Relaxed crystal structures

Ir2OS3 (R3m), relaxed in r2SCAN+rVV10:
{"group": "R3m", "cell": {"a": 3.449, "c": 27.696}, "sites": [["Ir", "3a", 0, 0, 0], ["Ir", "3a", 0, 0, 0.1137], ["O", "3a", 0, 0, 0.5403], ["S", "3a", 0, 0, 0.2912], ["S", "3a", 0, 0, 0.4873], ["S", "3a", 0, 0, 0.7243]]}

Ir2OS3 (Pbca), relaxed in r2SCAN+rVV10:
{"group": "Pbca", "cell": {"a": 18.95, "b": 6.03, "c": 6.227}, "sites": [["Ir", "8c", 0.908, 0.0113, 0.8049], ["Ir", "8c", 0.8144, 0.0014, 0.2407], ["S", "8c", 0.9239, 0.1505, 0.1489], ["S", "8c", 0.7939, 0.1393, 0.8804], ["S", "8c", 0.8648, 0.7036, 0.0233], ["O", "8c", 0.0152, 0.9634, 0.729]]}

Ir2OS3 (Pnma), relaxed in r2SCAN+rVV10:
{"group": "Pnma", "cell": {"a": 19.247, "b": 3.461, "c": 5.432}, "sites": [["Ir", "4c", 0.0786, 0.25, 0.5548], ["Ir", "4c", 0.3069, 0.25, 0.4945], ["S", "4c", 0.3613, 0.25, 0.8824], ["O", "4c", 0.1341, 0.25, 0.8823], ["S", "4c", 0.2601, 0.25, 0.1107], ["S", "4c", -0.0116, 0.25, 0.2608]]}

IrS2 (Pnma), relaxed in r2SCAN+rVV10:
{"group": "Pnma", "cell": {"a": 19.861, "b": 3.571, "c": 5.633}, "sites": [["Ir", "4c", 0.0773, 0.25, 0.5741], ["Ir", "4c", 0.3039, 0.25, 0.56], ["S", "4c", 0.359, 0.25, 0.9377], ["S", "4c", 0.1232, 0.25, 0.9551], ["S", "4c", 0.2635, 0.25, 0.1797], ["S", "4c", -0.0083, 0.25, 0.2746]]}

Ir2OS3 (P1), relaxed in r2SCAN+rVV10:
{"group": "P1", "cell": {"a": 31.264, "b": 6.053, "c": 6.166, "alpha": 90.08, "beta": 86.21, "gamma": 88.89}, "sites": [["Ir", "1a", 0.0285, 0.252, 0.022], ["Ir", "1a", 0.0268, 0.7373, 0.5284], ["Ir", "1a", 0.9719, 0.2535, 0.478], ["Ir", "1a", 0.9699, 0.7541, 0.977], ["Ir", "1a", 0.8936, 0.2625, 0.0036], ["Ir", "1a", 0.8947, 0.7655, 0.5006], ["Ir", "1a", 0.8358, 0.2686, 0.5805], ["Ir", "1a", 0.8354, 0.77, 0.0816], ["Ir", "1a", 0.7585, 0.2767, 0.1063], ["Ir", "1a", 0.7586, 0.7753, 0.6068], ["Ir", "1a", 0.7001, 0.2826, 0.5674], ["Ir", "1a", 0.7, 0.7813, 0.0673], ["Ir", "1a", 0.6231, 0.2891, 0.0933], ["Ir", "1a", 0.6231, 0.7905, 0.5933], ["Ir", "1a", 0.5646, 0.295, 0.6717], ["Ir", "1a", 0.5645, 0.7967, 0.1718], ["Ir", "1a", 0.4877, 0.3048, 0.1972], ["Ir", "1a", 0.4875, 0.803, 0.6975], ["Ir", "1a", 0.4291, 0.3102, 0.6573], ["Ir", "1a", 0.4285, 0.8077, 0.1564], ["Ir", "1a", 0.3524, 0.3107, 0.1774], ["Ir", "1a", 0.3516, 0.8159, 0.6798], ["Ir", "1a", 0.2962, 0.3098, 0.7577], ["Ir", "1a", 0.2953, 0.832, 0.2666], ["Ir", "1a", 0.1133, 0.3254, 0.4157], ["Ir", "1a", 0.1798, 0.8991, 0.8221], ["S", "1a", 0.0428, 0.3974, 0.3619], ["S", "1a", 0.0394, 0.6103, 0.8766], ["S", "1a", 0.9585, 0.3972, 0.1202], ["S", "1a", 0.9593, 0.6124, 0.6198], ["S", "1a", 0.0018, 0.9509, 0.25], ["S", "1a", 0.0009, 0.0436, 0.7492], ["S", "1a", 0.9062, 0.1211, 0.6374], ["S", "1a", 0.9051, 0.9051, 0.1385], ["S", "1a", 0.824, 0.128, 0.945], ["S", "1a", 0.8242, 0.9113, 0.4468], ["S", "1a", 0.865, 0.561, 0.7916], ["S", "1a", 0.8647, 0.4722, 0.2916], ["S", "1a", 0.7701, 0.4163, 0.4638], ["S", "1a", 0.7699, 0.6332, 0.9637], ["S", "1a", 0.6886, 0.4249, 0.2103], ["S", "1a", 0.6886, 0.6417, 0.7099], ["S", "1a", 0.7294, 0.9845, 0.337], ["S", "1a", 0.7293, 0.0734, 0.8369], ["S", "1a", 0.6346, 0.1471, 0.7282], ["S", "1a", 0.6345, 0.9302, 0.2284], ["S", "1a", 0.5532, 0.1552, 0.0363], ["S", "1a", 0.553, 0.9385, 0.5367], ["S", "1a", 0.5939, 0.5872, 0.8825], ["S", "1a", 0.5938, 0.4983, 0.3826], ["S", "1a", 0.4991, 0.4439, 0.5549], ["S", "1a", 0.499, 0.662, 0.0552], ["S", "1a", 0.4182, 0.4525, 0.301], ["S", "1a", 0.4174, 0.6676, 0.8002], ["S", "1a", 0.4582, 1.0121, 0.427], ["S", "1a", 0.4581, 0.1014, 0.9273], ["S", "1a", 0.3636, 0.1708, 0.8154], ["S", "1a", 0.3634, 0.9569, 0.3153], ["S", "1a", 0.284, 0.1783, 0.1126], ["S", "1a", 0.2818, 0.9696, 0.6226], ["S", "1a", 0.3221, 0.6164, -0.025], ["S", "1a", 0.3227, 0.5223, 0.4681], ["S", "1a", 0.0979, 0.1948, 0.9323], ["S", "1a", 0.1464, 0.8422, 0.3644], ["S", "1a", 0.1947, 0.3972, 0.698], ["O", "1a", 0.1074, 0.3387, 0.7388], ["O", "1a", 0.1254, 0.3067, 0.093], ["O", "1a", 0.1144, 0.9618, 0.8791], ["O", "1a", 0.1224, 0.6511, 0.448], ["O", "1a", 0.1086, 1.0024, 0.3839], ["O", "1a", 0.1822, 0.9062, 0.5009], ["O", "1a", 0.1692, 0.8162, 0.1532], ["O", "1a", 0.1937, 0.2162, 0.8599], ["O", "1a", 0.1683, 0.5776, 0.8034], ["O", "1a", 0.1788, 0.3316, 0.4863], ["O", "1a", 0.2391, 0.4644, 0.6609], ["O", "1a", 0.2466, 0.8611, 0.778], ["O", "1a", 0.2478, 0.3041, 0.225]]}

Ir2OS3 (Cm), relaxed in r2SCAN+rVV10:
{"group": "Cm", "cell": {"a": 6.019, "b": 65.588, "c": 6.166, "beta": 90.4}, "sites": [["Ir", "4b", 0, 0.02, 0], ["Ir", "4b", 0.1745, 0.0756, 0.689], ["Ir", "4b", 0.1749, 0.2038, 0.6794], ["Ir", "4b", 0.1753, 0.2317, 0.1202], ["Ir", "4b", 0.1746, 0.3328, 0.6795], ["Ir", "4b", 0.1751, 0.3607, 0.1197], ["Ir", "4b", 0.1762, 0.1671, 0.1791], ["Ir", "4b", 0.1769, 0.1023, 0.1206], ["Ir", "4b", 0.1768, 0.2683, 0.6201], ["Ir", "4b", 0.1765, 0.2962, 0.1793], ["Ir", "4b", 0.1776, 0.1391, 0.6185], ["Ir", "4b", 0.1819, 0.3975, 0.6163], ["Ir", "4b", 0.1817, 0.4236, 0.1784], ["O", "2a", 0.0452, 0, 0.7744], ["O", "4b", 0.0509, 0.453, 0.1406], ["O", "4b", 0.0673, 0.0486, 0.1253], ["O", "4b", 0.1727, 0.4788, 0.8887], ["O", "4b", 0.2442, 0.4491, 0.6166], ["O", "4b", 0.326, 0.0183, 0.0747], ["O", "4b", 0.3528, 0.0422, 0.782], ["S", "2a", 0.9192, 0, 0.2822], ["S", "4b", 0.0079, 0.0698, 0.0218], ["S", "4b", 0.0345, 0.1983, 0.0403], ["S", "4b", 0.0342, 0.3274, 0.0401], ["S", "4b", 0.0354, 0.2371, 0.759], ["S", "4b", 0.0354, 0.3661, 0.7593], ["S", "4b", 0.0377, 0.108, 0.7539], ["S", "4b", 0.3157, 0.1726, 0.5407], ["S", "4b", 0.3165, 0.3017, 0.5403], ["S", "4b", 0.3173, 0.2629, 0.2593], ["S", "4b", 0.3181, 0.1336, 0.2588], ["S", "4b", 0.3192, 0.3917, 0.2572], ["S", "4b", 0.3361, 0.4301, 0.5225], ["S", "4b", 0.3804, 0.3468, 0.3999], ["S", "4b", 0.3807, 0.2177, 0.4002], ["S", "4b", 0.3822, 0.088, 0.4055], ["S", "4b", 0.4711, 0.2178, 0.8994], ["S", "4b", 0.471, 0.3469, 0.8986], ["S", "4b", 0.4732, 0.0888, 0.8997], ["S", "4b", 0.4775, 0.0332, 0.9641]]}

Ir2OS3 (P21/c), relaxed in r2SCAN+rVV10:
{"group": "P2_1/c", "cell": {"a": 9.62, "b": 6.016, "c": 6.273, "beta": 93.27}, "sites": [["Ir", "4e", 0.8158, 0.0093, 0.7891], ["Ir", "4e", 0.634, 0.0025, 0.2012], ["S", "4e", 0.8512, 0.1505, 0.1388], ["S", "4e", 0.5935, 0.1465, 0.8499], ["S", "4e", 0.7284, 0.7023, 0.9967], ["O", "4e", 0.0265, 0.9587, 0.7302]]}

Ir2OS3 (P2/m), relaxed in r2SCAN+rVV10:
{"group": "P2/m", "cell": {"a": 19.468, "b": 3.46, "c": 5.432, "beta": 90.65}, "sites": [["Ir", "1a", 0, 0, 0], ["Ir", "1g", 0.5, 0, 0.5], ["Ir", "2n", 0.1102, 0.5, 0.4376], ["Ir", "2m", 0.2656, 0, 0.5533], ["Ir", "2n", 0.3772, 0.5, 1.0043], ["O", "2n", 0.0495, 0.5, 0.1254], ["O", "2m", 0.3203, 0, 0.8797], ["S", "2m", 0.0494, 0, 0.6101], ["S", "2m", 0.1757, 0, 0.2563], ["S", "2n", 0.1985, 0.5, 0.7353], ["S", "2n", 0.3227, 0.5, 0.3804], ["S", "2n", 0.4271, 0.5, 0.6225], ["S", "2m", 0.4431, 0, 0.1251]]}

Ir4OS7 (P2/m), relaxed in r2SCAN+rVV10:
{"group": "P2/m", "cell": {"a": 19.567, "b": 3.522, "c": 5.547, "beta": 86.73}, "sites": [["Ir", "1a", 0, 0, 0], ["Ir", "1g", 0.5, 0, 0.5], ["Ir", "2n", 0.1175, 0.5, 0.4666], ["Ir", "2m", 0.2711, 0, 0.6027], ["Ir", "2n", 0.3788, 0.5, 1.0358], ["S", "2n", 0.0717, 0.5, 0.0984], ["O", "2m", 0.3236, 0, 0.9195], ["S", "2m", 0.0503, 0, 0.6126], ["S", "2m", 0.1897, 0, 0.3097], ["S", "2n", 0.2012, 0.5, 0.7752], ["S", "2n", 0.3286, 0.5, 0.4267], ["S", "2n", 0.4293, 0.5, 0.6438], ["S", "2m", 0.4433, 0, 0.1415]]}
